Relaxed structures: amorphous SiO2/HfO2 with an oxide layer of 75% Cs and 25% Gd

Each slab has the added oxide between SiO2 below and HfO2 above. Learned potentials melted, quenched and relaxed it. DFT then relaxed only its middle, for up to 12 steps.

A slab (Cs6Gd2Hf24O102Si24), relaxed in r2SCAN:
158
Lattice="10.5 0 0 0 10.5 0 0 0 30" pbc="T T F"
O 3.506 0.895 5.099
O 6.03 0.002 5.226
O 0.724 1.404 5.25
O 8.492 1.073 5.327
O 3.828 8.836 5.538
Si 4.524 10.298 5.762
Si 2.151 1.126 5.982
Si 9.848 1.529 6.107
O 1.508 7.546 6.1
Si 7.138 0.727 6.172
O 4.62 3.964 6.211
O 7.426 4.479 6.156
O 1.972 4.996 6.308
O 9.909 5.659 6.39
O 9.697 3.078 6.513
Si 2.565 8.672 6.583
O 6.497 2.115 6.743
O 1.912 10.171 6.704
Si 6.124 3.7 6.814
Si 0.924 6.165 6.774
O 2.488 2.455 6.878
Si 3.104 3.962 6.879
Si 8.919 4.444 6.861
O 4.598 0.019 7.4
O 9.974 0.565 7.42
O 7.571 10.186 7.356
O 3.237 8.404 8.057
Si 8.942 10.105 8.238
O 3.309 4.565 8.344
O 0.801 6.593 8.343
O 6.092 4.233 8.358
O 8.658 4.427 8.48
O 9.435 8.549 8.472
Si 4.135 9.627 8.685
Si 10.286 7.441 9.241
O 5.536 9.024 9.401
O 8.453 0.569 9.495
O 9.025 6.571 9.732
Si 6.056 3.929 9.927
O 3.371 10.341 9.9
Si 3.073 4.402 10.01
Si 8.741 5.029 9.971
O 6.315 2.337 10.101
O 0.466 0.008 10.229
O 0.78 7.975 10.357
O 2.551 2.918 10.542
O 4.643 4.484 10.546
Si 7.464 1.274 10.622
O 7.292 4.745 10.646
Gd 10.452 1.997 10.718
O 1.963 5.42 10.696
O 10.06 4.405 10.763
Si 6.15 9.094 10.942
O 6.62 0.102 11.313
O 7.393 8.107 11.329
Si 0.634 9.318 11.265
Si 3.461 10.044 11.519
O 8.471 2.052 11.572
Si 0.582 5.413 11.726
O 4.722 9.025 11.822
Si 2.649 2.292 12.146
O 9.955 6.552 12.055
O 2.073 9.401 12.057
O 3.691 1.018 12.175
O 9.797 9.092 12.187
O 1.153 1.823 12.424
Si 8.801 7.777 12.395
O 1.086 4.849 13.104
O 3.222 3.402 13.152
Cs 5.392 6.422 13.399
O 8.149 7.425 13.756
Cs 6.175 2.559 13.865
Si 2.228 4.284 14.25
O 3.137 5.487 14.768
O 1.497 3.394 15.31
O 6.984 0.927 15.912
Cs 10.336 1.085 15.931
Cs 7.534 8.699 16.209
Cs 9.891 5.471 16.32
Cs 3.772 0.06 16.432
Gd 3.369 6.219 16.99
Si 6.944 1.995 17.1
O 5.52 2.821 17.103
O 4.963 7.684 17.133
O 8.341 2.869 17.153
O 1.766 7.609 17.163
O 6.936 1.449 18.679
O 3.353 4.246 18.85
O 0.009 1.631 18.891
O 3.291 1.682 18.898
O 7.053 6.823 18.938
O 10.212 6.85 18.942
O 10.45 4.115 18.977
O 6.933 9.301 19.032
O 10.299 9.349 18.982
O 3.408 9.39 18.975
O 3.391 6.897 19.089
Hf 1.552 8.044 19.134
Hf 5.052 2.906 19.168
Hf 8.734 2.863 19.237
O 6.889 3.979 19.183
Hf 5.18 8.033 19.176
Hf 1.638 2.803 19.4
Hf 8.633 8.021 19.526
Hf 3.395 0.208 20.471
Hf 6.869 0.212 20.468
Hf 10.413 0.224 20.47
O 5.18 1.378 20.527
Hf 3.393 5.493 20.541
Hf 6.905 5.467 20.51
Hf 10.375 5.49 20.506
O 8.618 1.352 20.59
O 1.579 6.599 20.642
O 5.196 6.595 20.664
O 1.643 1.381 20.797
O 5.019 4.087 20.924
O 8.72 4.092 20.934
O 8.641 6.615 20.929
O 1.623 9.367 20.894
O 5.143 9.368 20.933
O 1.678 4.09 20.964
O 8.645 9.379 21.015
O 3.389 0.013 22.624
O 6.892 0.014 22.626
O 10.394 0.015 22.62
O 3.38 5.265 22.617
O 6.885 5.264 22.613
O 10.395 5.264 22.617
O 3.392 2.737 22.817
O 6.896 2.739 22.814
O 10.394 2.738 22.819
O 3.388 7.989 22.818
O 6.889 7.988 22.809
O 10.388 7.989 22.812
Hf 1.642 3.855 23.105
Hf 5.142 3.854 23.099
Hf 8.646 3.853 23.101
Hf 1.638 9.106 23.105
Hf 5.139 9.106 23.108
Hf 8.64 9.106 23.104
Hf 3.393 1.268 24.208
Hf 6.895 1.271 24.208
Hf 10.394 1.267 24.208
Hf 3.385 6.516 24.202
Hf 6.887 6.518 24.197
Hf 10.388 6.52 24.202
O 1.645 2.418 24.635
O 5.146 2.418 24.628
O 8.643 2.418 24.635
O 1.639 5.226 24.579
O 5.135 5.225 24.567
O 8.639 5.228 24.568
O 1.635 7.668 24.632
O 5.14 7.665 24.63
O 8.636 7.668 24.629
O 1.641 10.475 24.58
O 5.142 10.476 24.581
O 8.647 10.475 24.578

A slab (Cs6Gd2Hf24O102Si24), relaxed in r2SCAN:
158
Lattice="10.5 0 0 0 10.5 0 0 0 30" pbc="T T F"
O 3.889 1.062 5.24
O 4.682 3.587 5.156
O 5.248 6.187 5.233
O 7.399 4.626 5.268
O 4.439 8.883 5.33
O 2.062 2.992 5.592
O 0.279 1.008 5.672
Si 5.783 4.693 5.651
O 9.86 3.636 5.844
Si 3.622 2.554 5.879
O 8.658 9.953 5.928
O 9.553 6.292 6.002
Si 5.192 7.603 6.028
Si 4.602 10.347 6.037
O 6.201 0.14 6.205
Si 0.587 2.57 6.164
Si 8.778 4.847 6.168
O 6.732 8.081 6.305
O 0.325 8.695 6.439
Si 10.162 10.208 6.47
Si 7.301 9.563 6.707
Si 10.303 7.266 7.093
O 5.727 4.439 7.243
O 4.367 7.405 7.398
O 3.867 2.398 7.498
O 4.069 10.345 7.582
O 8.222 4.952 7.715
O 1.017 6.368 7.709
O 0.714 2.523 7.78
O 10.142 0.188 8.024
O 9.318 7.638 8.337
O 7.586 9.566 8.31
Si 6.739 4.906 8.401
Si 4.22 1.172 8.524
O 5.859 1.361 8.792
Si 10.347 1.604 8.791
Si 4.479 6.776 8.871
O 8.755 2.025 9.138
O 3.166 5.856 9.098
O 5.972 6.143 9.106
Si 1.682 6.531 9.186
Si 8.58 8.721 9.257
O 6.836 3.674 9.533
Si 7.124 2.016 9.608
O 1.541 8.13 9.611
O 3.409 1.552 9.825
O 4.361 8.031 9.919
O 0.774 1.411 10.1
O 9.407 9.775 10.215
O 8.13 7.829 10.584
O 1.058 6.118 10.686
Si 2.209 1.14 10.858
O 7.007 1.228 11.042
O 2.651 10.069 11.004
Si 1.293 7.732 11.216
Si 3.832 8.945 11.173
Si 9.004 8.899 11.545
Cs 9.218 4.326 11.707
O 5.221 9.617 11.717
O 2.761 7.867 11.974
O 10.445 8.215 12.024
Si 6.528 0.094 12.233
O 2.281 1.999 12.182
O 7.916 9.625 12.47
Cs 4.959 3.239 13.162
O 0.402 3.397 13.499
O 6.181 0.804 13.564
Si 1.296 2.072 13.637
O 0.606 0.66 13.806
Cs 1.929 5.693 14.244
O 2.553 2.398 14.692
Cs 8.602 0.716 15.407
O 4.387 3.789 15.914
Si 3.036 2.87 16.194
Cs 1.365 9.806 16.437
Cs 5.243 8.992 16.476
O 1.935 4.015 16.662
O 7.247 3.173 16.887
O 3.285 1.621 17.144
O 0.322 5.955 17.21
O 3.128 6.368 17.248
O 10.347 1.994 17.288
Gd 9.296 3.895 17.312
O 6.761 5.997 17.278
Hf 5.713 4.306 17.361
Si 1.836 5.427 17.482
O 5.143 2.894 18.808
O 8.86 0.142 19.007
O 5.111 0.158 19.004
O 5.224 7.88 19.018
O 8.754 7.861 18.976
O 1.753 0.142 19.07
O 8.849 2.793 19.136
O 1.824 5.268 19.113
O 8.829 5.337 19.082
O 5.164 5.367 19.117
O 1.708 7.832 19.117
Gd 6.998 1.507 19.217
O 1.759 2.649 19.184
Hf 0.02 1.521 19.29
Hf 3.441 1.48 19.296
Hf 7.02 6.727 19.279
Hf 3.526 6.801 19.447
Hf 10.424 6.786 19.428
Hf 1.715 9.357 20.622
Hf 5.254 9.386 20.589
Hf 8.727 9.386 20.566
Hf 1.757 3.968 20.712
Hf 5.222 4.07 20.676
Hf 8.742 4.088 20.698
O 6.992 8.257 20.697
O 3.564 2.927 20.843
O 6.946 3.041 20.812
O 10.439 8.241 20.832
O 3.506 8.262 20.834
O 10.496 2.973 20.909
O 3.474 0.272 21.039
O 0.026 5.532 21.046
O 7.01 5.566 21
O 0.014 0.249 21.053
O 6.984 0.228 21.052
O 3.486 5.521 21.071
O 1.743 4.373 22.728
O 5.242 4.373 22.727
O 8.737 4.375 22.73
O 1.753 9.624 22.724
O 5.254 9.623 22.729
O 8.748 9.625 22.725
O 1.745 1.653 22.918
O 5.247 1.651 22.925
O 8.745 1.655 22.921
O 1.747 6.902 22.922
O 5.249 6.903 22.924
O 8.748 6.903 22.923
Hf 3.496 0.539 23.208
Hf 6.997 0.539 23.211
Hf 10.495 0.54 23.203
Hf 3.497 5.789 23.209
Hf 6.996 5.788 23.212
Hf 10.495 5.789 23.21
Hf 1.743 3.124 24.311
Hf 5.243 3.127 24.313
Hf 8.743 3.125 24.315
Hf 1.749 8.377 24.31
Hf 5.251 8.376 24.314
Hf 8.75 8.376 24.311
O 3.491 1.981 24.733
O 6.995 1.978 24.739
O 10.495 1.978 24.735
O 3.492 4.424 24.685
O 6.986 4.421 24.688
O 10.488 4.421 24.684
O 0 7.23 24.738
O 3.498 7.232 24.733
O 7 7.229 24.739
O 3.501 9.675 24.685
O 7.002 9.672 24.687
O 10.499 9.672 24.677

A slab (Cs6Gd2Hf24O102Si24), relaxed in r2SCAN:
158
Lattice="10.5 0 0 0 10.5 0 0 0 30" pbc="T T F"
O 6.951 3.549 5.104
O 6.337 0.711 5.173
O 8.089 6.135 5.429
O 4.456 2.57 5.474
O 9.718 8.455 5.486
Si 6.037 2.273 5.615
O 1.895 8.942 5.638
O 7.079 8.586 5.656
O 0.237 0.528 5.781
Si 8.378 7.651 6.021
O 2.039 2.406 6.111
Si 7.242 4.876 6.076
Si 0.393 9.435 6.08
O 4.548 9.423 6.145
Si 6.135 9.835 6.095
O 3.613 6.975 6.165
O 5.799 5.492 6.47
Si 3.227 8.515 6.493
O 9.952 2.892 6.602
Si 0.662 1.818 6.687
Si 3.451 2.865 6.73
O 3.433 4.455 7.012
Si 4.321 5.8 7.036
O 6.229 2.314 7.213
O 8.01 4.345 7.421
O 8.595 7.397 7.609
O 6.647 10.227 7.592
O 0.296 9.447 7.693
Si 8.977 3.139 7.884
O 3.767 2.085 8.147
O 2.76 8.645 8.067
Si 6.831 1.205 8.213
O 0.946 1.65 8.298
O 8.358 1.677 8.316
O 4.397 6.359 8.532
Si 1.286 8.733 8.754
O 0.512 7.299 8.931
O 9.843 3.655 9.128
Si 9.315 7.651 9.111
O 5.812 1.406 9.56
Si 4.338 2.228 9.615
Si 1.52 1.043 9.741
O 8.92 9.04 9.729
O 4.537 3.825 9.873
Si 4.187 5.429 9.939
O 1.512 9.909 9.884
Cs 6.039 8.655 10.181
O 3.027 1.518 10.333
O 2.643 5.679 10.298
O 8.874 6.52 10.276
Si 10.169 3.133 10.616
O 0.383 1.655 10.736
O 5.101 6.034 11.129
O 0.791 4.104 11.217
O 8.773 3.035 11.402
Si 1.599 5.456 11.52
O 0.613 6.739 11.664
Si 9.484 6.586 11.799
Cs 8.504 0.196 12.285
O 6.772 4.46 12.385
O 9.23 5.221 12.608
Si 5.81 5.732 12.604
Si 8.272 3.901 12.753
O 8.983 7.768 12.807
O 2.344 5.329 12.92
O 6.522 7.149 12.954
O 3.595 2.965 13.559
O 4.742 5.43 13.779
Si 3.382 4.47 13.899
O 8.417 2.961 13.989
Si 7.805 7.53 13.994
Cs 0.845 2.092 14.218
Cs 1.582 8.169 14.339
O 7.487 8.965 14.689
O 7.987 6.278 14.956
O 2.783 4.767 15.377
Cs 5.96 2.417 15.628
O 9.841 8.227 15.861
O 9.395 0.826 16.422
O 0.421 4 16.518
Cs 5.091 7.103 16.505
Hf 8.459 9.458 16.465
Si 1.75 4.974 16.638
Gd 9.362 6.17 16.732
O 1.262 6.527 16.656
O 6.839 10.442 17.208
Hf 9.498 2.471 17.53
O 8.203 4.128 17.538
O 7.919 7.724 17.639
O 2.671 4.761 17.957
O 0.511 2.118 18.73
O 8.162 1.915 18.909
Gd 1.667 7.425 18.931
O 5.628 2.21 19.041
O 0.292 5.468 18.957
O 0.309 9.248 18.961
O 2.909 9.338 19.008
Hf 6.746 0.418 19.114
O 6.124 5.708 19.146
O 5.611 9.049 19.111
O 2.878 2.025 19.258
Hf 7.086 3.756 19.271
Hf 1.72 3.713 19.432
Hf 7.063 7.661 19.49
Hf 1.712 0.358 19.574
O 8.066 9.583 19.869
O 3.474 7.103 20.202
O 3.396 4.08 20.546
O 8.442 4.295 20.467
O 8.683 7.201 20.494
Hf 4.272 9.095 20.604
Hf 4.377 2.117 20.671
Hf 9.882 5.535 20.739
Hf 4.711 5.607 20.713
Hf 9.822 9.027 20.687
O 3.217 0.33 20.995
O 5.734 0.407 20.994
O 0.637 7.396 21.043
O 0.517 0.157 21.126
O 5.843 3.81 21.089
O 0.751 4.039 21.13
O 5.83 7.413 21.169
O 4.657 2.114 22.78
O 9.908 2.113 22.774
O 4.657 5.613 22.781
O 9.908 5.614 22.775
O 4.658 9.112 22.78
O 9.909 9.113 22.776
O 1.935 2.108 22.976
O 7.183 2.108 22.976
O 1.935 5.609 22.974
O 7.184 5.609 22.975
O 1.937 9.109 22.972
O 7.186 9.108 22.976
Hf 0.823 0.358 23.259
Hf 6.072 0.357 23.265
Hf 0.823 3.858 23.259
Hf 6.071 3.859 23.264
Hf 0.823 7.358 23.258
Hf 6.072 7.358 23.264
Hf 3.408 2.107 24.365
Hf 8.66 2.108 24.36
Hf 3.407 5.608 24.364
Hf 8.659 5.608 24.361
Hf 3.408 9.107 24.363
Hf 8.66 9.107 24.362
O 4.704 0.36 24.737
O 9.955 0.362 24.732
O 4.704 3.86 24.738
O 9.955 3.86 24.731
O 4.703 7.361 24.738
O 9.956 7.361 24.733
O 2.263 0.358 24.787
O 7.515 0.358 24.788
O 2.263 3.859 24.787
O 7.515 3.859 24.787
O 2.262 7.358 24.786
O 7.514 7.357 24.789

A slab (Cs6Gd2Hf24O102Si24), relaxed in r2SCAN:
158
Lattice="10.5 0 0 0 10.5 0 0 0 30" pbc="T T F"
O 7.549 8.555 5.089
O 10.416 8.448 5.226
O 9.002 6.321 5.271
O 5.518 10.246 5.434
O 6.22 2.295 5.621
Si 8.935 7.883 5.63
O 3.552 1.296 5.731
O 8.865 1.651 5.814
O 2.268 9.375 5.843
O 2.024 6.709 5.883
O 0.997 1.225 5.959
O 0.493 4.634 6.029
Si 5.123 1.172 6.111
O 8.237 4.099 6.08
Si 1.264 8.144 6.13
Si 6.49 9.203 6.168
Si 7.66 2.62 6.333
Si 9.44 5.14 6.299
Si 2.34 0.419 6.365
Si 1.809 5.321 6.75
Si 10.136 1.412 6.784
O 5.609 8.139 7.024
O 3.163 4.462 7.052
O 8.773 8.165 7.239
O 7.305 10.165 7.216
O 9.89 0.076 7.662
O 5.156 1.197 7.749
O 0.75 8.021 7.679
O 10.246 2.674 7.813
O 9.471 5.821 7.776
O 7.465 2.416 7.937
Si 8.641 9.618 7.941
O 2.434 0.303 7.975
O 1.423 5.681 8.303
O 5.323 3.706 8.449
Si 4.047 4.688 8.444
O 4.529 6.225 8.455
Si 0.167 6.698 8.475
Si 5.025 7.752 8.5
Si 6.013 2.256 8.646
O 3.753 8.69 8.916
Si 2.847 9.985 9.321
Si 9.916 2.617 9.463
O 8.525 9.219 9.46
O 3.206 4.252 9.744
O 6.135 8.074 9.711
O 9.027 1.286 9.916
O 0.951 2.639 10.012
O 10.274 7.027 9.997
O 6.326 1.757 10.122
O 1.614 9.359 10.15
O 9.073 3.785 10.241
O 3.598 0.5 10.336
Si 7.403 8.756 10.497
Si 2.101 3.545 10.702
Si 7.664 1.177 10.843
O 7.23 10.166 11.326
O 1.425 4.802 11.451
Si 9.764 7.486 11.471
O 8.126 7.684 11.473
O 2.901 2.622 11.745
Si 8.409 3.76 11.79
Si 1.504 9.243 11.801
Si 3.266 1.007 11.884
Cs 4.492 6.435 11.911
O 10.372 8.918 11.967
O 7.976 2.147 12.098
O 7.246 4.737 12.103
O 1.809 0.289 12.314
O 2.381 8.168 12.528
O 10.179 6.388 12.576
Si 0.487 4.982 12.748
O 9.774 3.851 12.76
O 4.395 0.805 12.934
Cs 5.366 3.246 13.837
O 1.247 4.732 14.119
Cs 8.868 0.168 14.226
Gd 10.238 3.531 15.317
Cs 3.122 0.064 15.362
O 8.109 3.139 15.408
Cs 2.342 6.9 15.708
Cs 7.369 6.924 15.851
O 0.405 1.784 16.48
O 10.195 5.278 16.499
O 5.1 8.687 16.592
O 5.767 4.68 16.811
O 5.768 1.759 16.895
Hf 7.099 3.265 17.059
Hf 10.407 1.489 18.322
O 8.813 2.753 18.282
Hf 10.004 5.327 18.396
Hf 4.852 8.735 18.433
O 1.025 10.051 18.356
O 3.6 10.458 18.444
O 3.628 3.241 18.535
O 7.885 4.981 18.461
O 3.64 7.039 18.505
O 9.001 7.218 18.464
Hf 4.831 1.585 18.617
O 9.066 10.364 18.572
Gd 5.058 5.204 18.805
O 0.911 6.81 18.861
O 0.804 3.879 18.974
O 6.232 7.44 19.079
Hf 10.292 8.638 19.088
O 6.246 2.877 19.237
O 6.046 10.428 19.329
O 1.169 1.562 19.954
Hf 7.712 6.682 20.049
Hf 2.332 10.381 20.047
Hf 2.363 3.286 20.056
Hf 7.86 3.595 20.1
Hf 2.464 7.065 20.116
Hf 7.813 10.477 20.113
O 3.281 5.176 20.509
O 6.487 5.152 20.542
O 3.683 8.708 20.537
O 3.667 1.596 20.575
O 8.702 1.691 20.619
O 9.201 5.185 20.583
O 1.127 8.719 20.555
O 8.743 8.675 20.571
O 2.468 3.426 22.234
O 7.72 3.429 22.224
O 2.469 6.923 22.233
O 7.72 6.922 22.223
O 2.473 10.423 22.232
O 7.723 10.421 22.223
O 4.995 3.422 22.428
O 10.248 3.418 22.425
O 4.997 6.92 22.429
O 10.248 6.918 22.427
O 4.997 10.421 22.424
O 10.25 10.418 22.422
Hf 3.885 1.67 22.717
Hf 9.138 1.667 22.707
Hf 3.883 5.172 22.719
Hf 9.134 5.168 22.71
Hf 3.886 8.671 22.717
Hf 9.137 8.667 22.708
Hf 1.218 3.417 23.818
Hf 6.472 3.421 23.811
Hf 1.22 6.917 23.818
Hf 6.473 6.919 23.812
Hf 1.22 10.417 23.815
Hf 6.474 10.419 23.809
O 0.073 1.666 24.239
O 2.516 1.671 24.189
O 5.328 1.67 24.238
O 7.768 1.673 24.177
O 0.072 5.165 24.24
O 2.513 5.172 24.192
O 5.326 5.17 24.242
O 7.766 5.173 24.184
O 0.073 8.669 24.239
O 2.515 8.67 24.188
O 5.327 8.672 24.24
O 7.768 8.669 24.18

A slab (Cs6Gd2Hf24O102Si24), relaxed in r2SCAN:
158
Lattice="10.5 0 0 0 10.5 0 0 0 30" pbc="T T F"
O 5.884 4.93 5.188
O 6.747 2.186 5.274
O 7.482 9.965 5.34
O 4.007 6.961 5.473
O 6.456 7.503 5.486
O 4.28 2.982 5.637
O 2.08 8.963 5.681
O 2.395 1.121 5.756
Si 5.82 3.424 5.844
O 1.711 3.65 5.84
O 1.597 6.34 5.81
Si 5.43 6.338 5.916
Si 7.099 0.85 6.141
Si 2.645 7.499 6.162
O 8.898 7.745 6.199
Si 7.484 8.54 6.152
Si 2.865 2.581 6.277
O 9.919 5.189 6.26
Si 1.023 4.974 6.451
Si 1.762 10.338 6.511
O 0.201 0.15 6.84
O 5.765 0.5 7.04
Si 9.241 6.435 7.089
O 8.332 1.097 7.16
O 6.34 3.605 7.385
O 5.428 6.012 7.531
O 7.07 8.876 7.7
O 7.943 5.783 7.78
O 2.886 7.628 7.767
O 3.097 2.569 7.876
Si 9.657 0.679 7.971
O 2.472 10.2 7.955
O 1.308 4.886 8.053
Si 6.574 5.019 8.168
O 10.321 6.966 8.21
Si 6.027 9.979 8.291
Si 3.154 8.936 8.688
O 10.076 2.051 8.765
O 4.735 9.194 8.819
Si 0.548 5.843 9.094
O 9.28 10.144 9.171
Si 3.144 2.732 9.46
O 6.736 0.108 9.568
O 6.564 4.897 9.743
O 9.922 4.981 9.856
O 1.68 2.688 10.11
O 3.751 4.137 10.066
O 1.561 6.498 10.146
O 3.969 1.508 10.166
O 2.575 8.984 10.173
Si 0.29 1.908 10.304
Si 8.066 9.923 10.317
O 0.717 0.377 10.935
O 7.9 8.471 10.864
O 6.733 2.717 11.131
Si 6.76 4.303 11.214
O 10.05 2.91 11.405
Si 9.749 4.527 11.385
Si 1.824 9.717 11.396
O 8.148 0.528 11.561
Si 3.898 4.393 11.676
Si 4.029 1.343 11.794
O 8.2 4.785 11.848
Si 1.537 6.542 11.75
O 5.431 4.874 12.017
Cs 5.363 8.194 12.144
O 2.956 0.128 12.207
Si 7.036 1.515 12.22
O 0.262 5.572 12.236
O 2.893 5.636 12.185
O 1.477 8.182 12.19
O 5.476 0.84 12.315
O 3.661 2.89 12.372
O 7.465 2.067 13.624
Cs 8.175 6.723 14.156
Cs 1.945 4.326 15.069
Gd 8.411 2.995 15.41
O 0.014 2.058 15.644
O 6.798 4.502 15.742
O 5.763 7.249 15.729
O 9.748 4.893 15.756
Cs 4.906 2.169 16.125
Cs 8.287 9.323 16.74
Cs 3.238 8.519 16.841
O 7.728 1.576 16.895
Hf 5.969 5.822 16.945
O 3.987 5.232 17.332
O 2.386 1.272 17.404
Hf 0.56 1.941 17.438
Hf 9.713 5.295 17.646
O 7.994 6.348 17.745
O 0.535 6.722 17.967
O 9.364 3.262 18.221
O 1.159 3.863 18.317
O 10.478 0.298 18.427
O 6.554 3.685 18.547
O 5.223 0.786 18.597
Hf 7.743 2.065 18.773
O 5.806 7.045 18.784
Hf 2.855 4.97 18.961
O 7.863 0.019 19.364
Gd 3.039 0.934 19.407
O 3.735 3.112 19.431
O 2.722 7.071 19.354
Hf 7.736 6.871 19.732
O 9.475 5.538 19.829
O 9.281 8.262 19.827
Hf 0.613 7.142 19.956
O 4.151 9.4 20.066
Hf 5.977 10.422 20.13
Hf 0 3.513 20.187
Hf 5.462 3.781 20.177
Hf 9.818 10.319 20.186
O 9.238 1.921 20.345
Hf 4.543 7.418 20.269
O 4.229 5.379 20.393
O 6.445 1.932 20.643
O 1.368 2.014 20.571
O 1.372 5.225 20.616
O 1.093 9.032 20.596
O 6.814 5.372 20.706
O 6.623 8.52 20.664
O 0.11 0.123 22.258
O 5.361 0.12 22.26
O 0.106 3.61 22.268
O 5.357 3.61 22.262
O 0.108 7.109 22.257
O 5.359 7.11 22.255
O 2.635 0.113 22.449
O 2.631 7.107 22.446
O 7.885 0.117 22.456
O 2.631 3.609 22.462
O 7.882 3.614 22.465
O 7.882 7.115 22.453
Hf 1.515 1.86 22.748
Hf 6.766 1.864 22.75
Hf 1.514 5.357 22.747
Hf 6.767 5.363 22.744
Hf 1.519 8.861 22.735
Hf 6.769 8.865 22.743
Hf 4.101 0.11 23.839
Hf 9.354 0.114 23.843
Hf 4.102 3.608 23.845
Hf 4.099 7.108 23.834
Hf 9.351 7.113 23.84
Hf 9.35 3.612 23.851
O 0.142 1.86 24.222
O 5.39 1.862 24.219
O 0.141 5.365 24.219
O 5.39 5.362 24.211
O 0.142 8.865 24.202
O 5.39 8.861 24.207
O 2.951 1.856 24.274
O 8.203 1.863 24.278
O 2.952 5.363 24.271
O 8.201 5.368 24.273
O 2.952 8.858 24.26
O 8.203 8.864 24.271

A slab (Cs6Gd2Hf24O102Si24), relaxed in r2SCAN:
158
Lattice="10.5 0 0 0 10.5 0 0 0 30" pbc="T T F"
O 0.84 8.941 5.158
O 9.098 7.178 5.4
O 3.725 9.862 5.421
O 5.346 7.885 5.477
O 6.382 10.398 5.612
O 1.665 0.791 5.724
O 8.989 4.465 5.662
O 8.192 1.866 5.817
O 2.261 3.598 5.889
O 4.191 5.452 5.853
O 6.791 5.821 5.878
Si 9.937 8.491 5.937
Si 2.143 9.735 5.862
Si 5.168 9.394 6.045
O 8.937 9.77 6.026
Si 8.383 5.905 6.147
Si 7.77 0.373 6.325
Si 5.375 6.476 6.275
Si 1.586 2.216 6.487
Si 9.028 3.075 6.514
O 0.037 2.566 6.693
Si 2.922 4.879 6.681
O 1.899 6.135 6.92
O 2.336 8.826 7.223
O 10.449 7.977 7.391
Si 1.474 7.513 7.699
O 5.347 9.317 7.673
O 8.534 5.994 7.772
O 7.542 0.557 7.921
O 2.355 1.893 7.873
O 5.153 6.781 7.872
O 8.458 3.424 8.012
O 3.437 4.273 8.112
Si 5.214 8.133 8.788
Si 2.932 2.97 8.927
Si 8.52 4.809 8.882
O 1.609 7.168 9.275
Si 7.293 10.313 9.374
O 6.635 8.772 9.518
O 9.907 4.824 9.737
O 2.245 10.25 9.78
O 4.034 2.253 9.891
O 1.679 3.256 9.922
O 7.319 5.037 9.94
O 4.138 8.198 9.934
O 8.78 10.271 9.947
O 6.53 0.821 10.429
Si 3.163 9.351 10.634
O 0.022 8.722 10.7
Si 1.144 7.608 10.763
O 0.186 1.145 10.998
Si 9.935 10.19 11.03
Si 1.138 2.412 11.212
Si 3.902 1.467 11.333
Si 10.206 4.97 11.316
O 7.473 3.086 11.602
Si 7.333 4.724 11.573
O 0.678 6.259 11.56
O 2.379 8.244 11.628
O 4.098 10.35 11.562
Si 6.672 1.708 11.803
O 2.489 1.957 12.031
O 0.384 3.642 11.993
Cs 3.524 5.127 12.1
O 8.829 5.241 12.11
O 5.125 2.076 12.225
O 6.22 5.404 12.421
O 9.448 9.972 12.548
Cs 6.139 8.334 12.724
O 7.334 0.897 13.024
Si 8.655 0.216 13.791
O 9.594 1.174 14.629
Cs 1.43 9.617 14.586
O 8.08 9.478 14.664
O 2.957 5.394 14.939
Cs 0.236 5.757 14.914
Cs 3.614 2.558 15.471
O 3.998 8.719 15.548
Cs 8.05 3.263 15.704
Gd 4.356 6.299 16.108
O 5.579 4.549 16.625
O 5.614 0.306 16.672
O 10.298 8.043 16.731
Gd 8.335 9.04 16.721
Si 4.973 9.305 16.651
O 6.137 8.094 16.784
O 4.332 9.214 18.2
O 9.416 10.292 18.21
O 4.571 2.572 18.381
O 7.073 2.61 18.437
O 9.832 5.869 18.426
O 1.83 6.02 18.416
O 4.515 6.226 18.405
O 1.803 2.587 18.519
O 9.823 2.681 18.465
Hf 0.548 7.677 18.504
O 1.548 9.627 18.546
Hf 5.744 4.355 18.579
O 7.062 6.132 18.565
Hf 5.831 0.976 18.66
O 6.961 9.579 18.671
Hf 0.463 0.936 18.918
Hf 0.518 4.309 18.966
Hf 5.834 7.771 18.953
O 9.522 7.989 19.774
Hf 3.244 2.56 19.949
Hf 3.074 9.525 19.949
O 4.32 0.704 20
Hf 8.411 2.662 20.01
Hf 3.183 6.114 19.992
Hf 8.461 6.08 19.983
Hf 8.45 9.746 20.026
O 4.298 4.36 20.095
O 4.337 7.87 20.327
O 7.079 0.933 20.41
O 9.651 0.926 20.421
O 7.096 4.341 20.395
O 9.621 4.339 20.393
O 1.803 7.799 20.39
O 1.85 0.843 20.461
O 1.836 4.364 20.479
O 7.142 7.825 20.516
O 2.987 2.603 22.11
O 8.236 2.614 22.102
O 2.989 6.109 22.109
O 8.239 6.1 22.102
O 2.985 9.605 22.11
O 8.233 9.602 22.101
O 0.461 2.607 22.296
O 5.709 2.607 22.297
O 0.464 6.108 22.301
O 5.712 6.106 22.295
O 0.459 9.607 22.296
O 5.708 9.607 22.297
Hf 1.578 0.857 22.592
Hf 6.825 0.857 22.585
Hf 1.581 4.357 22.593
Hf 6.832 4.356 22.587
Hf 1.58 7.858 22.594
Hf 6.828 7.857 22.584
Hf 4.247 2.605 23.692
Hf 9.494 2.606 23.686
Hf 4.249 6.105 23.69
Hf 9.493 6.104 23.688
Hf 4.243 9.605 23.693
Hf 9.492 9.605 23.685
O 0.142 0.856 24.114
O 2.952 0.855 24.064
O 5.395 0.856 24.117
O 8.202 0.858 24.05
O 0.146 4.354 24.116
O 2.958 4.358 24.062
O 5.399 4.356 24.115
O 8.205 4.358 24.063
O 0.144 7.858 24.117
O 2.955 7.858 24.066
O 5.397 7.855 24.113
O 8.203 7.854 24.054
